Relaxed structures: amorphous C51H49 at 1.626 g/cm³

A learned potential made each cell by melting and quenching, and DFT then relaxed it at 0 K.

A cell of the glass, at a fixed density (C77H74), relaxed in r2SCAN+rVV10:
151
Lattice="10.0684 0 0 0 10.0684 0 0 0 10.0684" pbc="T T T"
H 2.172 5.982 0.02
H 7.292 0.561 0.166
C 6.786 3.036 0.276
C 4.482 4.155 0.397
C 4.055 7.624 0.359
H 6.253 2.146 0.589
C 3.992 2.7 0.587
H 2.907 2.677 0.739
C 6.011 4.292 0.662
C 8.197 0.53 0.766
C 8.132 8.043 0.773
C 8.147 3.039 0.886
C 8.155 5.535 0.875
H 5.013 7.68 0.851
H 2.004 7.961 0.919
H 3.943 4.857 1.043
C 8.722 9.33 1.097
C 8.762 1.786 1.157
C 8.742 4.275 1.246
C 8.716 6.787 1.2
H 4.99 9.678 1.3
H 4.437 2.204 1.447
C 2.98 7.805 1.371
H 6.124 4.409 1.744
C 10.023 1.794 1.875
C 10.021 4.293 1.913
C 9.919 9.342 1.913
C 9.929 6.813 1.981
H 2.875 6.883 1.959
H 6.405 1.273 2.138
C 0.459 0.52 2.221
C 0.595 3.047 2.193
C 4.355 9.753 2.177
H 2.587 3.831 2.284
C 0.483 5.568 2.262
C 3.273 8.904 2.328
H 6.091 6.985 2.362
C 0.334 8.098 2.419
H 1.389 0.504 2.761
H 2.481 2.149 2.799
C 1.965 3.106 2.815
H 1.441 5.576 2.767
H 4.832 5.884 2.928
C 5.88 1.396 3.075
C 4.722 0.605 3.187
C 5.739 6.421 3.226
H 7.322 9.029 3.192
H 7.415 2.687 3.432
H 6.508 5.676 3.449
H 8.104 7.447 3.362
C 2.48 8.946 3.485
C 1.232 8.129 3.599
H 1.967 3.454 3.851
H 8.339 4.267 3.861
H 1.429 7.094 3.868
C 7.761 8.322 3.902
C 6.567 2.25 3.96
H 4.858 8.169 4.05
H 3.104 5.799 4.217
C 3.937 0.605 4.339
H 0.359 3.613 4.441
C 5.471 7.341 4.41
H 0.655 8.534 4.445
H 8.629 8.816 4.351
C 2.893 9.79 4.517
H 10.012 1.695 4.917
C 8.524 4.379 4.932
H 0.409 5.303 4.855
H 2.826 7.41 4.877
C 6.766 7.967 4.978
H 4.169 1.289 5.133
C 10.06 4.338 5.144
C 3.185 6.427 5.12
H 5.971 9.921 5.07
H 1.615 2.144 5.163
H 3.886 4.075 5.245
H 5.965 4.933 5.211
H 8.141 5.369 5.199
C 6.578 2.607 5.293
C 4.67 6.626 5.508
H 7.238 7.235 5.632
C 0.744 1.728 5.669
C 6.524 9.262 5.727
C 7.824 3.309 5.755
H 8.524 2.478 5.907
C 2.334 9.799 5.864
H 7.469 9.762 5.949
C 5.356 5.348 6.016
C 1.052 0.337 6.108
H 0.639 7.098 6.243
C 4.243 4.293 6.26
C 2.395 5.875 6.258
H 4.604 7.319 6.345
H 5.486 1.105 6.405
C 5.781 2.145 6.483
H 3.646 2.327 6.541
C 0.309 3.969 6.566
H 8.901 7.71 6.603
H 4.151 9.111 6.665
H 5.974 9.172 6.664
H 7.687 3.682 6.77
H 7.289 5.909 6.82
C 0.391 2.644 6.868
C 4.496 2.924 6.898
C 1.162 6.405 6.902
C 3.211 9.597 6.893
C 0.168 9.892 6.944
C 3.102 4.948 6.985
C 6.297 5.645 7.187
H 6.467 2.173 7.337
C 0.23 5.197 7.435
H 9.268 5.568 7.365
C 8.786 8.083 7.623
H 6.453 4.709 7.719
H 6.055 7.719 7.681
H 7.845 8.614 7.659
H 8.352 0.524 7.904
C 9.439 0.542 7.897
H 2.671 7.543 7.944
C 9.957 8.971 7.99
C 3.167 0.357 8.052
H 2.337 1.054 8.064
C 5.845 6.758 8.145
C 0.014 1.926 8.192
H 4.754 6.732 8.238
C 1.702 7.104 8.198
H 8.72 7.242 8.306
C 4.352 3.018 8.378
C 3.026 5.005 8.375
H 5.041 4.984 8.648
H 9.357 2.54 8.732
C 4.19 0.668 8.88
H 0.857 1.795 8.882
C 0.626 5.046 8.898
C 0.888 8.252 8.876
H 5.069 0.031 8.982
C 4.223 4.379 8.993
C 1.951 5.803 9.039
H 6.85 2.955 9.249
H 0.72 4.012 9.226
H 7.337 4.87 9.179
C 4.234 2.065 9.312
H 1.607 8.967 9.283
H 6.73 8.82 9.42
C 6.554 6.737 9.466
H 9.964 5.529 9.55
H 4.026 8.384 9.647
H 0.323 7.834 9.714
C 7.058 7.914 9.927
H 4.001 6.652 9.961
C 6.954 5.421 10.051

A cell of the glass, at a fixed density (C77H74), relaxed in r2SCAN+rVV10:
151
Lattice="10.0684 0 0 0 10.0684 0 0 0 10.0684" pbc="T T T"
C 9.665 4.298 0.134
H 9.137 1.45 0.24
H 1.466 2.499 0.172
H 3.939 2.848 0.341
C 0.55 5.465 0.34
H 5.441 3.721 0.591
C 7.186 6.998 0.641
H 3.89 4.577 0.659
C 0.51 8.593 0.661
H 7.852 2.5 0.819
H 9.513 8.736 0.841
H 1.002 9.553 0.756
C 4.396 3.651 0.922
C 8.11 6.022 0.911
C 4.736 8.088 1.037
C 8.833 2.077 1.087
C 1.218 2.772 1.207
C 9.832 3.225 1.246
H 4.283 0.829 1.305
H 5.942 1.34 1.257
C 2.494 7.136 1.281
H 1.845 3.637 1.44
C 0.303 6.305 1.374
C 7.075 8.195 1.406
C 1.086 7.554 1.622
C 5.868 8.773 1.574
C 3.523 8.087 1.72
H 1.192 0.683 1.793
H 2.656 6.246 1.933
H 7.858 0.445 1.989
C 5.144 1.041 1.955
H 5.715 5.508 2.033
C 9.065 6.178 2.034
H 7.917 8.552 1.982
C 1.574 1.635 2.138
H 2.65 1.536 2.226
H 9.664 3.684 2.225
C 8.634 1.146 2.29
C 4.304 3.341 2.385
H 9.525 0.548 2.45
C 5.609 9.807 2.611
H 9.057 5.311 2.681
H 8.828 7.031 2.66
C 5.26 6.052 2.849
C 4.793 2.184 2.866
H 7.113 4.532 2.909
C 3.421 8.6 3.021
H 1.179 1.807 3.139
C 0.977 8.057 3.087
H 0.156 8.772 3.079
H 6.536 10.004 3.14
H 7.283 2.386 3.338
C 3.63 4.292 3.276
H 1.117 5.25 3.299
C 4.078 5.596 3.386
C 8.214 1.859 3.567
C 4.699 9.08 3.647
C 6.079 6.871 3.728
H 0.623 7.25 3.737
H 8.958 2.625 3.806
C 2.245 8.595 3.759
C 7.375 4.759 3.943
H 8.416 4.496 4.139
H 3.606 6.217 4.14
H 0.125 9.976 4.086
C 2.537 3.924 4.169
H 3.023 0.881 4.278
C 4.836 2.019 4.343
C 1.41 4.904 4.293
C 7.109 6.16 4.322
C 5.574 8.043 4.308
H 4.445 9.765 4.442
H 7.591 0.037 4.623
H 5.524 1.232 4.638
H 6.788 4.067 4.552
C 8.001 1.03 4.85
H 5.195 2.942 4.801
H 0.552 4.436 4.779
C 3.459 1.692 4.872
C 2.471 2.782 4.878
H 1.662 5.787 4.893
H 8.692 7.288 4.922
C 0.229 0.184 5.115
C 2.321 8.971 5.163
C 7.882 6.733 5.45
H 7.238 1.524 5.451
H 1.577 2.608 5.478
H 3.328 7.201 5.64
C 9.23 0.841 5.684
C 5.794 8.179 5.726
H 5.467 5.235 5.773
C 1.391 9.865 5.798
H 3.556 1.269 5.862
H 8.376 4.663 6.086
C 3.286 8.212 6.065
C 8.607 5.709 6.25
C 7.111 7.806 6.249
H 0.068 7.945 6.321
H 4.789 3.811 6.536
H 3.007 4.824 6.546
C 4.725 8.455 6.516
H 6.526 4.093 6.615
C 5.555 4.576 6.645
C 9.33 1.246 7.019
C 9.725 5.987 7.01
H 2.731 8.091 7.002
C 1.574 0.411 7.084
H 0.301 3.953 7.051
H 3.66 0.042 7.164
H 7.512 2.398 7.159
H 3.12 2.602 7.241
H 5.382 1.575 7.305
C 10.005 7.432 7.279
C 0.496 4.962 7.415
C 7.599 8.365 7.361
C 2.927 5.246 7.542
C 0.501 1.089 7.646
H 4.865 8.45 7.593
C 2.903 0.495 7.801
C 8.172 1.789 7.777
H 0.88 7.553 7.813
H 6.953 9.094 7.85
C 5.36 5.384 7.87
C 3.395 1.93 8.055
C 8.888 8.124 8.059
H 7.55 0.981 8.182
C 4.908 1.907 8.235
H 7.778 4.13 8.192
C 1.709 5.247 8.168
C 4.064 5.785 8.195
H 9.256 9.097 8.403
H 5.319 2.881 8.502
H 0.634 1.522 8.636
H 8.502 2.381 8.624
C 6.385 5.661 8.796
H 2.896 2.339 8.937
C 7.542 4.865 8.939
H 5.211 1.206 9.018
H 8.69 7.552 8.974
H 2.55 8.822 9.054
C 2.948 9.832 9.126
H 9.909 3.803 9.258
C 3.844 6.612 9.33
C 1.616 5.753 9.501
H 3.975 9.754 9.478
C 6.19 6.703 9.744
H 0.637 8.258 9.705
H 2.384 0.311 9.883
C 2.618 6.584 9.977
C 4.927 7.238 9.972
C 8.332 4.976 10.057

A cell of the glass, at a fixed density (C77H74), relaxed in r2SCAN+rVV10:
151
Lattice="10.0684 0 0 0 10.0684 0 0 0 10.0684" pbc="T T T"
C 6.432 8.291 0.045
H 7.029 0.283 0.066
C 3.195 1.678 0.087
C 3.994 4.492 0.144
H 0.199 7.626 0.135
H 5.345 8.248 0.156
C 2.011 5.12 0.349
C 2.726 9.323 0.339
C 9.566 5.123 0.36
H 8.611 2.44 0.741
H 9.435 0.855 0.791
H 5.498 0.906 0.863
H 8.73 4.718 0.92
C 0.681 4.803 0.881
H 6.84 5.493 0.897
C 6.263 4.575 1.028
H 8.454 6.789 1.145
H 6.955 3.75 1.194
C 3.308 5.164 1.284
C 9.098 1.712 1.383
C 3.77 1.967 1.36
C 6.996 8.232 1.429
C 3.383 8.905 1.426
H 4.886 6.673 1.494
C 5.028 1.495 1.641
H 1.872 2.716 1.704
H 1.94 7.383 1.71
H 10.012 2.186 1.763
H 0.633 4.19 1.778
C 3.872 6.444 1.8
H 5.7 4.697 1.942
C 7.985 7.449 1.854
C 2.965 7.635 1.946
H 4.202 9.442 1.883
H 6.538 8.934 2.123
C 2.826 2.751 2.239
H 9.134 9.487 2.404
H 1.775 0.359 2.457
C 8.21 1.238 2.474
C 3.156 4.211 2.473
C 5.776 1.977 2.725
H 0.462 6.533 2.67
H 0.42 8.3 2.767
C 7.136 2.11 2.941
C 8.492 0.03 3.029
H 4.055 4.299 3.08
H 2.371 4.636 3.082
C 3.504 6.964 3.151
C 8.58 7.276 3.216
C 0.046 7.38 3.217
H 5.179 2.611 3.357
H 5.313 8.087 3.439
C 1.742 0.774 3.465
H 8.397 6.223 3.469
C 2.603 2.031 3.574
C 7.546 3.279 3.64
H 0.696 0.976 3.713
H 5.541 4.14 3.749
H 2.727 6.431 3.671
H 9.667 2.938 3.794
H 6.848 5.275 3.889
H 3.576 1.798 3.993
C 4.576 7.526 4.013
C 8.81 3.528 4.107
H 1.193 4.312 4.091
C 6.535 4.252 4.146
H 2.072 10.049 4.144
H 0.419 7.334 4.244
H 4.484 0.118 4.312
H 2.144 2.727 4.275
C 8.01 8.101 4.347
C 8.091 9.515 4.258
H 5.123 6.721 4.518
H 4.165 8.184 4.768
C 1.23 4.855 5.019
H 3.334 5.262 5.007
H 5.603 1.177 5.151
H 7.645 6.299 5.241
C 4.881 0.371 5.295
H 8.21 1.312 5.3
C 8.911 4.351 5.263
C 7.557 7.359 5.401
C 8.142 0.247 5.524
C 2.392 5.403 5.513
H 4.468 3.781 5.559
C 6.526 4.083 5.613
H 5.431 9.568 5.64
H 2.884 1.029 5.735
C 0.032 4.94 5.718
H 2.367 8.759 5.847
H 7.245 0.113 6.134
H 1.77 2.516 6.09
C 5.309 3.902 6.237
C 7.798 4.352 6.15
C 3.799 0.797 6.272
H 9.453 2.376 6.305
C 9.313 9.833 6.347
H 9.442 8.754 6.379
H 4.284 7.18 6.46
C 2.339 6.249 6.624
C 6.977 7.665 6.719
H 4.103 1.728 6.758
H 6.378 8.566 6.785
C 2.658 8.617 6.903
C 0.032 5.597 6.964
C 3.366 7.251 7.034
C 0.061 0.522 7.08
C 10.03 2.012 7.149
C 1.358 2.66 7.089
H 6.367 6.82 7.056
H 1.281 3.726 7.272
C 1.153 6.342 7.323
C 3.414 9.904 7.381
H 7.443 2.023 7.455
C 7.996 4.659 7.513
H 7.777 7.766 7.464
C 4.969 3.957 7.575
H 3.909 4.018 7.758
C 1.425 8.595 7.759
C 9.061 5.423 7.887
H 5.892 1.004 7.974
C 2.175 2.077 8.145
H 3.615 7.062 8.087
C 0.991 9.955 8.108
C 0.87 7.46 8.19
C 4.575 9.482 8.228
C 2.317 0.606 8.311
C 7.807 2.438 8.398
C 5.714 0.051 8.457
C 9.334 2.379 8.459
C 7.296 3.882 8.556
C 5.822 4.03 8.675
H 4.422 8.551 8.75
H 9.735 3.325 8.826
H 7.72 9.491 8.812
H 9.106 8.158 9.021
H 0.45 9.958 9.065
H 9.642 1.651 9.2
H 7.363 1.862 9.208
C 2.654 2.706 9.238
C 9.856 7.384 9.213
C 9.147 6.02 9.275
C 6.781 9.597 9.377
H 7.715 4.202 9.499
H 8.104 6.241 9.504
H 6.705 7.421 9.509
C 2.819 4.078 9.636
C 2.821 0.467 9.703
H 1.989 6.047 9.832
C 5.346 4.311 9.957
H 1.995 8.622 10.018

A cell of the glass, at a fixed density (C77H74), relaxed in r2SCAN+rVV10:
151
Lattice="10.0684 0 0 0 10.0684 0 0 0 10.0684" pbc="T T T"
C 8.433 9.316 0.079
C 6.743 3.933 0.254
C 9.278 3.866 0.273
H 5.412 0.345 0.512
C 4.263 3.279 0.507
C 0.889 7.689 0.544
C 5.732 3.16 0.674
H 5.471 6.866 0.729
H 7.367 6.945 0.742
C 2.295 7.228 0.7
C 1.602 3.819 0.752
H 2.304 6.134 0.762
H 1.566 10.026 0.825
H 4.234 5.646 0.871
H 3.287 0.202 1.039
C 8.031 4.065 0.961
C 0.293 4.152 1.062
C 7.781 8.986 1.198
H 0.484 8.37 1.278
C 5.549 0.015 1.539
H 5.998 2.494 1.487
C 4.882 6.294 1.451
C 2.347 0.094 1.574
C 7.737 7.538 1.578
H 7.444 0.932 1.69
H 5.074 9.111 1.651
H 9.705 0.67 1.838
C 3.702 3.548 1.819
H 8.725 7.136 1.795
C 2.406 4.009 1.876
C 2.95 7.753 1.948
H 5.575 5.678 2.013
C 7.01 10.037 1.951
H 2.139 1.037 2.082
H 8.77 2.147 2.097
H 5.006 0.71 2.179
C 8.012 4.586 2.269
C 4.126 7.235 2.307
C 0.269 4.664 2.356
H 7.1 7.341 2.44
C 9.558 1.521 2.503
H 0.405 2.11 2.491
C 2.371 8.991 2.578
H 7.022 4.705 2.678
H 9.527 8.753 2.704
H 1.336 8.768 2.843
C 1.575 4.615 2.867
C 4.467 3.582 3.03
C 9.173 4.967 3.032
H 5.381 3.01 3.085
H 4.648 7.632 3.168
C 7.06 9.869 3.46
H 3.5 1.23 3.582
H 6.599 8.91 3.703
H 6.972 2.531 3.817
C 9.258 8.693 3.753
H 6.413 0.553 3.919
C 9.265 1.088 3.932
H 8.721 7.763 3.908
C 3.054 9.268 3.862
C 4.214 4.333 4.128
C 1.845 5.197 4.085
C 8.42 9.892 4.127
C 3.608 0.356 4.223
H 6.69 5.461 4.21
H 0.175 0.799 4.322
H 0.11 8.653 4.331
H 1.18 2.695 4.411
C 9.415 5.497 4.387
C 3.159 5.178 4.596
H 3.084 8.426 4.551
C 7.574 2.793 4.681
H 5.19 8.206 4.685
C 8.761 2.192 4.821
C 0.751 5.739 4.817
H 4.981 4.269 4.876
C 7.042 5.294 5.227
H 8.208 9.839 5.203
C 8.485 5.649 5.377
C 4.243 0.601 5.497
C 1.085 2.535 5.485
H 3.465 2.572 5.454
C 6.993 3.779 5.644
H 1.596 1.606 5.726
C 3.415 5.918 5.73
C 5.447 8.453 5.701
H 0.246 0.007 5.923
C 9.696 2.51 5.934
H 5.976 3.472 5.907
H 8.984 8.241 5.935
H 1.454 8.834 5.939
H 1.622 3.354 5.963
C 1.077 6.412 6.013
C 4.001 1.854 6.052
H 4.415 5.923 6.134
C 6.351 6.146 6.24
C 5.015 9.718 6.219
H 9.444 3.464 6.376
C 2.409 6.603 6.364
C 6.056 7.489 6.491
H 7.539 3.71 6.588
C 0.68 9.301 6.55
H 9.574 1.761 6.729
C 8.949 5.859 6.784
C 9.622 8.267 6.815
C 0.036 6.81 7.016
H 7.819 0.417 7.118
H 9.295 4.89 7.164
H 6.357 5.615 7.179
H 2.651 7.204 7.225
C 4.326 2.162 7.36
H 3.133 3.914 7.415
H 8.153 6.173 7.443
C 5.411 0.032 7.52
H 2.315 0.278 7.531
H 1.133 2.798 7.706
C 1.31 9.983 7.761
H 4.767 4.152 7.935
C 3.933 3.449 7.997
C 6.141 7.808 7.958
C 8.835 8.735 7.974
C 7.816 9.834 7.998
H 0.718 0.769 8.085
C 5.033 1.223 8.089
H 6.778 4.255 8.247
C 6.367 9.261 8.25
H 8.887 3.051 8.36
H 6.932 7.242 8.438
H 5.203 7.508 8.428
H 1.575 6.29 8.509
C 0.514 6.519 8.466
H 1.372 9.334 8.629
C 0.924 3.165 8.694
H 0.038 5.585 8.77
H 2.676 8.211 8.824
H 5.333 1.453 9.102
C 9.657 3.333 9.069
H 5.68 5.343 9.12
H 3.599 6.726 9.077
H 9.131 1.044 9.19
C 6.646 4.84 9.161
H 7.437 5.587 9.194
C 9.114 8.38 9.244
C 8.205 0.482 9.32
H 6.192 9.375 9.316
C 3.45 3.319 9.417
C 0.143 7.498 9.519
C 2.019 3.392 9.584
C 3.199 7.618 9.566
H 7.433 1.162 9.687
H 4.041 8.222 9.906

A cell of the glass, at a fixed density (C77H74), relaxed in r2SCAN+rVV10:
151
Lattice="10.0684 0 0 0 10.0684 0 0 0 10.0684" pbc="T T T"
C 0.357 5.395 0.076
H 5.677 2.682 0.216
H 9.318 2.542 0.332
H 4.274 7.495 0.29
C 3.208 1.253 0.372
H 2.396 5.941 0.417
C 4.758 3.181 0.52
H 4.87 9.132 0.601
C 8.75 7.804 0.706
H 2.8 0.384 0.873
H 8.008 8.572 0.862
H 0.674 9.683 0.88
H 6.46 0.876 0.982
H 5.07 4.009 1.163
H 0.4 1.305 1.262
C 3.947 2.158 1.343
C 6.309 6.279 1.352
C 0.275 5.353 1.533
C 0.515 0.317 1.7
H 0.199 3.228 1.709
H 7.504 4.61 1.773
H 5.816 7.158 1.762
C 9.564 7.627 1.811
H 8.481 0.127 1.921
H 6.793 2.358 1.883
H 3.195 2.693 1.935
C 6.326 1.369 1.954
H 3.709 6.092 1.957
H 2.511 8.292 1.992
C 0.218 4.187 2.21
C 7.032 5.511 2.172
C 0.277 6.58 2.212
H 1.409 0.35 2.306
C 4.87 1.393 2.303
H 2.458 4.952 2.394
C 9.375 10.002 2.517
H 6.891 0.791 2.67
H 7.159 8.475 2.661
C 3.168 5.666 2.812
H 4.003 8.161 2.912
C 2.91 8.172 3.015
C 9.311 8.539 2.959
H 4.789 4.24 3.103
H 9.294 0.588 3.384
C 4.458 0.684 3.375
H 9.044 2.405 3.495
C 7.861 8.276 3.472
C 0.004 4.248 3.614
C 7.26 5.788 3.581
C 0.854 6.699 3.578
C 2.433 6.809 3.556
H 2.615 2.54 3.734
C 4.154 4.91 3.686
C 2.453 9.34 3.832
C 3.071 0.481 3.871
H 6.333 9.909 4.022
C 7.585 6.963 4.139
C 0.218 8.067 4.058
H 7.194 1.928 4.245
C 9.364 3.179 4.184
H 7.219 4.928 4.248
H 4.807 5.591 4.238
H 7.709 9.044 4.222
C 0.343 5.437 4.32
C 5.39 0.146 4.445
C 2.546 1.707 4.434
H 3.617 4.298 4.405
H 2.756 6.775 4.595
C 1.195 9.105 4.576
H 0.692 10.051 4.771
H 9.638 7.847 4.895
H 4.945 9.314 4.885
H 8.741 0.4 4.991
H 6.504 3.174 5.21
H 7.72 6.946 5.22
C 6.836 2.136 5.253
C 5.648 1.198 5.546
C 9.067 3.128 5.535
H 1.514 8.75 5.557
H 4.736 1.78 5.657
C 2.073 2.08 5.655
H 1.69 3.091 5.66
C 0.126 5.385 5.687
H 2.239 4.818 5.882
H 7.017 9.118 5.941
H 4.122 3.399 6.031
C 8.62 0.582 6.058
C 8.094 2.046 6.176
C 9.632 4.21 6.24
H 0.068 7.455 6.335
C 2.751 5.576 6.448
H 9.63 0.544 6.456
H 5.783 0.699 6.505
H 5.674 4.065 6.501
H 8.564 8.565 6.521
H 3.353 9.96 6.471
C 0.55 6.524 6.609
C 7.847 9.39 6.594
C 4.619 4.002 6.791
C 4.052 5.366 6.81
C 2.04 6.708 6.788
C 1.903 1.375 6.882
C 2.467 0.083 7.074
H 1.902 3.932 7.332
C 4.744 6.44 7.316
C 2.704 7.782 7.441
H 5.799 6.326 7.518
H 0.156 6.321 7.604
C 7.768 2.437 7.658
H 6.773 2.866 7.684
C 9.824 4.05 7.662
H 8.024 5.261 7.737
C 4.115 7.627 7.668
C 1.947 9.054 7.732
C 1.131 2.022 7.887
H 6.547 0.143 7.996
C 1.158 3.516 7.987
C 7.319 9.436 8.03
H 5.085 2.326 8.112
C 4.595 3.3 8.122
H 4.86 9.569 8.207
C 0.597 9.045 8.286
C 8.775 3.345 8.364
C 8.761 4.86 8.438
H 0.132 8.077 8.406
C 9.865 0.054 8.604
C 6.512 8.255 8.599
C 4.971 8.536 8.558
C 0.215 1.419 8.711
H 1.967 5.927 8.784
C 8.365 0.046 8.919
C 7.969 1.505 8.933
H 1.544 3.719 8.981
C 7.036 7.178 9.241
C 4.223 3.774 9.313
C 9.196 2.284 9.351
H 3.697 4.721 9.369
C 9.146 5.789 9.47
H 3.868 0.92 9.636
H 7.1 1.656 9.568
H 5.173 6.112 9.607
H 6.607 5.117 9.665
C 8.449 6.955 9.702
C 1.607 6.178 9.772
H 1.431 7.253 9.834
H 0.498 4.359 9.89
C 6.205 6.098 9.94
H 3.308 8.865 9.886
H 2.39 1.801 9.973
C 4.332 8.502 9.956
H 8.258 9.804 9.953

A cell of the glass, at a fixed density (C77H74), relaxed in r2SCAN+rVV10:
151
Lattice="10.0684 0 0 0 10.0684 0 0 0 10.0684" pbc="T T T"
C 1.712 2.081 0.001
H 0.634 2.173 0.006
H 3.855 7.854 0.036
H 5.953 2.556 0.067
H 0.306 5.775 0.068
H 4.074 1.354 0.244
C 3.608 3.738 0.159
C 5.484 5.513 0.219
C 7.958 0.472 0.356
C 7.945 1.855 0.457
C 0.184 7.883 0.532
H 9.553 4.363 0.697
H 4.967 6.352 0.692
C 7.854 7.506 0.722
C 8.971 8.379 0.783
H 2.516 5.982 0.892
C 5.392 9.934 0.896
H 3.226 0.017 0.952
C 4.137 0.606 1.044
H 2.04 1.735 0.969
H 5.946 4.963 1.04
H 3.952 3.252 1.068
C 8.879 9.777 1.066
H 2.202 8.055 1.194
C 1.216 8.485 1.229
C 8.841 2.47 1.345
H 7.905 4.426 1.292
C 8.871 3.953 1.452
H 6.18 0.123 1.591
H 5.927 7.392 1.675
C 9.901 0.348 1.761
C 6.992 7.451 1.842
H 4.091 1.135 1.995
C 9.815 1.72 2.002
H 5.946 2.76 1.999
C 2.757 5.908 1.954
C 1.002 9.64 2.032
H 3.33 4.986 2.067
H 3.432 6.723 2.224
H 1.319 3.142 2.304
H 9.235 4.266 2.425
H 0.722 5.278 2.353
H 9.285 6.454 2.472
C 1.543 5.827 2.792
H 3.312 8.577 2.778
C 0.772 2.374 2.873
H 6.687 4.933 2.938
C 1.895 0.078 2.976
H 5.358 8.651 3.041
C 5.989 2.892 3.087
H 4.947 4.813 3.113
C 7.447 7.241 3.141
H 6.567 0.314 3.366
C 5.894 4.37 3.426
C 8.858 6.809 3.404
C 3.03 9.429 3.377
C 1.719 1.399 3.524
H 5.12 2.344 3.477
C 7.238 2.255 3.608
C 7.392 0.93 3.719
H 0.259 2.941 3.661
H 9.48 7.676 3.668
H 8.031 2.932 3.906
H 8.477 9.204 3.85
H 3.365 7.138 3.991
C 5.461 8.202 4.022
H 8.731 4.77 4.146
C 1.475 6.204 4.08
C 8.485 0.145 4.235
C 6.565 7.394 4.209
H 2.022 3.834 4.393
H 6.002 4.544 4.494
C 9.056 5.755 4.504
C 2.467 1.751 4.59
C 3.666 9.657 4.563
H 3.697 3.426 4.746
C 2.605 6.911 4.717
H 5.668 0.906 4.951
C 2.655 3.164 4.967
C 0.417 5.782 4.975
C 4.64 8.7 5.004
C 9.451 0.417 5.125
H 2.233 7.853 5.131
H 6.805 7.025 5.2
H 0.082 9.679 5.329
C 3.147 0.681 5.428
H 9.105 2.506 5.445
H 3.588 5.171 5.429
H 8.417 5.966 5.367
C 5.413 1.481 5.827
C 3.224 6.117 5.827
C 9.669 1.68 5.865
H 0.652 1.971 5.864
H 2.507 3.363 6.029
H 7.206 9.074 6.041
H 2.354 0.261 6.067
C 0.807 5.392 6.228
C 4.18 1.313 6.308
C 6.393 2.417 6.3
C 4.767 8.079 6.333
H 7.426 2.111 6.394
H 5.011 3.976 6.367
C 4.359 6.792 6.548
C 6.042 3.697 6.564
H 9.15 4.192 6.569
C 2.108 5.853 6.838
H 9.395 1.597 6.923
C 0.039 4.468 6.984
H 0.326 8.702 7.141
C 6.842 9.143 7.057
H 1.865 6.858 7.233
C 6.809 4.617 7.321
C 5.591 8.698 7.383
H 0.82 0.308 7.489
H 2.021 9.07 7.466
C 3.723 1.714 7.644
H 2.724 2.145 7.611
H 7.757 4.271 7.707
C 4.826 6.031 7.666
C 0.999 9.331 7.724
H 7.839 0.787 7.769
C 2.594 5.058 8.001
C 6.214 5.653 7.971
H 8.728 9.439 8.05
H 4.397 2.401 8.148
C 0.502 3.826 8.085
H 8.976 5.894 8.099
H 8.951 7.63 8.147
C 7.693 9.793 8.053
H 3.639 0.804 8.251
C 3.907 5.28 8.427
H 3.223 7.746 8.447
H 9.946 3.07 8.551
C 1.814 4.096 8.627
H 6.872 2.248 8.7
C 5.074 8.826 8.701
C 8.958 6.738 8.775
H 0.843 9.173 8.789
H 1.057 6.83 8.981
C 3.736 8.385 9.151
C 6.58 5.999 9.334
H 1.938 1.278 9.358
H 3.079 9.228 9.387
C 7.159 9.84 9.415
C 4.364 4.737 9.645
C 0.187 6.738 9.631
C 7.73 6.678 9.649
C 6.962 2.629 9.717
C 2.38 3.341 9.679
H 7.22 3.682 9.655
C 5.854 9.505 9.699
